Relaxed surfaces of LiMg4HgSi (P4/mmm)

Miller indices refer to the conventional cell with roughly a = 4.5 Å, c = 6.7 Å. A slab's termination, or an adsorbate's site, needn't be the most stable one. Unless it was free, the lattice is the bulk crystal's, which may come from another functional.

A (101) slab (8 Hg, 8 Li, 32 Mg and 8 Si atoms), relaxed in r2SCAN:
56
Lattice="8.2133 0 0 0 9.0274 0 0 0 29.404" pbc="T T F"
Li 8.178 0 7.3
Mg 5.358 0 8.057
Mg 5.597 4.514 8.113
Mg 1.504 2.337 8.363
Mg 1.504 6.69 8.363
Si 2.779 0 8.93
Hg 6.953 2.17 8.988
Si 2.916 4.514 9.017
Hg 6.953 6.858 8.988
Mg 4.187 2.245 9.875
Mg 4.187 6.783 9.875
Mg 0.211 4.514 9.974
Mg 0.3 0 10.1
Li 5.725 0 10.98
Li 5.652 4.514 10.981
Mg 2.915 0 11.744
Mg 2.883 4.514 11.749
Mg 7.253 2.26 11.92
Mg 7.253 6.767 11.92
Si 0.366 0 12.828
Hg 4.467 2.249 12.816
Si 0.34 4.514 12.783
Hg 4.467 6.779 12.816
Mg 1.69 2.266 13.682
Mg 1.69 6.761 13.682
Mg 6.028 4.514 13.84
Mg 6.037 0 13.865
Li 3.244 0 14.695
Li 3.261 4.514 14.709
Mg 0.468 4.514 15.539
Mg 0.476 0 15.564
Mg 4.814 2.247 15.722
Mg 4.814 6.78 15.722
Si 6.165 0 16.621
Hg 2.038 2.265 16.588
Si 6.138 4.514 16.576
Hg 2.038 6.762 16.588
Mg 7.465 2.253 17.484
Mg 7.465 6.774 17.484
Mg 3.621 0 17.655
Mg 3.59 4.514 17.66
Li 0.852 0 18.423
Li 0.78 4.514 18.424
Mg 6.204 4.514 19.304
Mg 6.293 0 19.43
Mg 2.317 2.269 19.529
Mg 2.317 6.759 19.529
Si 3.588 0 20.387
Hg 7.764 2.344 20.417
Hg 7.764 6.684 20.417
Si 3.725 4.514 20.474
Mg 5.001 2.177 21.041
Mg 5.001 6.851 21.041
Mg 0.908 0 21.292
Mg 1.147 4.514 21.347
Li 6.539 4.514 22.104

A (101) slab (4 Hg, 4 Li, 16 Mg and 4 Si atoms), relaxed in r2SCAN with the first 11 atoms held:
28
Lattice="4.5137 0 0 0 8.2133 0 0 0 28.5291" pbc="T T F"
Mg 0 2.956 11.806
Mg 2.257 7.269 11.942
Si 0 0.386 12.817
Hg 2.257 4.492 12.817
Mg 2.257 1.716 13.691
Mg 0 6.029 13.827
Li 0 3.252 14.702
Mg 0 0.476 15.577
Mg 2.257 4.789 15.713
Hg 2.257 2.012 16.588
Si 0 6.119 16.588
Li 0 0.046 7.235
Mg 0 5.464 8.103
Mg 2.257 1.612 8.425
Hg 2.257 7.042 8.887
Si 0 2.9 9.021
Mg 2.257 4.272 9.923
Mg 0 0.306 10.083
Li 0 5.732 10.991
Mg 2.257 7.421 17.45
Mg 0 3.61 17.681
Li 0 0.819 18.432
Mg 0 6.263 19.421
Mg 2.257 2.371 19.561
Hg 2.257 7.827 20.294
Si 0 3.67 20.443
Mg 2.257 5.071 21.066
Mg 0 0.976 21.315

A (100) slab (6 Hg, 6 Li, 24 Mg and 6 Si atoms), relaxed in r2SCAN:
42
Lattice="4.5137 0 0 0 13.7237 0 0 0 27.8612" pbc="T T F"
Mg 0 5.149 7.241
Mg 0 8.575 7.241
Hg 2.257 6.862 7.423
Li 0 0 9.395
Si 0 3.291 9.352
Mg 2.257 4.885 9.421
Mg 2.257 8.839 9.421
Si 0 10.433 9.352
Mg 2.257 1.858 9.581
Li 0 6.862 9.618
Mg 2.257 11.866 9.581
Mg 0 4.906 11.642
Hg 2.257 6.862 11.635
Mg 0 8.818 11.642
Hg 2.257 0 11.716
Mg 0 1.806 11.712
Mg 0 11.918 11.712
Li 0 6.862 13.818
Mg 2.257 1.847 13.941
Si 0 3.431 13.931
Mg 2.257 5.015 13.921
Mg 2.257 8.709 13.921
Si 0 10.293 13.931
Mg 2.257 11.877 13.941
Li 0 0 14.043
Mg 0 5.056 16.149
Hg 2.257 6.862 16.145
Mg 0 8.668 16.149
Hg 2.257 0 16.227
Mg 0 1.956 16.219
Mg 0 11.768 16.219
Li 0 0 18.244
Mg 2.257 5.004 18.281
Mg 2.257 8.72 18.281
Mg 2.257 1.977 18.44
Mg 2.257 11.747 18.44
Si 0 3.571 18.509
Li 0 6.862 18.466
Si 0 10.152 18.509
Hg 2.257 0 20.438
Mg 0 1.713 20.62
Mg 0 12.011 20.62

A (112) slab (5 Hg, 5 Li, 20 Mg and 5 Si atoms), relaxed in r2SCAN:
35
Lattice="6.3834 0 0 0 9.3719 0 0 0 23.8357" pbc="T T F"
Li 0 4.984 6.91
Mg 1.626 2.516 7.057
Mg 4.757 2.516 7.057
Si 3.192 0.348 7.322
Hg 3.192 4.959 7.255
Mg 1.67 7.492 7.338
Mg 4.714 7.492 7.338
Mg 1.607 0.385 9.49
Mg 4.776 0.385 9.49
Hg 0 2.846 9.508
Li 3.192 2.783 9.534
Mg 1.577 5.3 9.641
Mg 4.807 5.3 9.641
Si 0 7.552 9.624
Li 0 0.676 11.918
Hg 3.192 0.676 11.918
Si 3.192 5.362 11.918
Mg 1.614 7.61 11.851
Mg 4.769 7.61 11.851
Mg 1.614 3.114 11.985
Mg 4.769 3.114 11.985
Si 0 3.172 14.212
Mg 1.577 5.424 14.195
Mg 4.807 5.424 14.195
Mg 1.607 0.967 14.346
Mg 4.776 0.967 14.346
Hg 0 7.879 14.328
Li 3.192 7.941 14.302
Si 3.192 1.004 16.514
Mg 1.67 3.232 16.498
Mg 4.714 3.232 16.498
Hg 3.192 5.765 16.581
Mg 1.626 8.208 16.779
Mg 4.757 8.208 16.779
Li 0 5.74 16.926

A (201) slab (5 Hg, 5 Li, 20 Mg and 5 Si atoms), relaxed in r2SCAN with the first 14 atoms held:
35
Lattice="4.5137 0 0 0 14.4469 0 0 0 25.614" pbc="T T F"
Mg 0 4.066 10.873
Mg 2.257 11.29 10.873
Hg 2.257 5.813 11.448
Li 0 13.037 11.448
Mg 2.257 0.337 12.022
Mg 0 7.56 12.022
Si 0 1.849 12.52
Mg 2.257 3.361 13.017
Mg 0 10.585 13.017
Li 0 5.108 13.592
Hg 2.257 12.332 13.592
Mg 2.257 6.855 14.166
Mg 0 14.078 14.166
Si 0 8.367 14.664
Li 0 0.043 7.245
Mg 2.257 1.89 7.93
Si 0 3.32 8.228
Mg 2.257 4.705 8.792
Mg 0 11.977 8.763
Li 0 6.547 9.204
Hg 2.257 13.752 9.151
Mg 0 1.123 9.913
Mg 2.257 8.31 10.018
Si 0 9.754 10.323
Mg 2.257 9.822 15.111
Mg 0 2.674 15.204
Li 0 11.681 15.638
Hg 2.257 4.441 15.666
Mg 2.257 13.538 16.305
Mg 0 5.998 16.351
Si 0 0.506 16.863
Mg 2.257 2.043 17.164
Mg 0 9.302 17.342
Hg 2.257 11.039 17.667
Mg 0 12.647 18.371
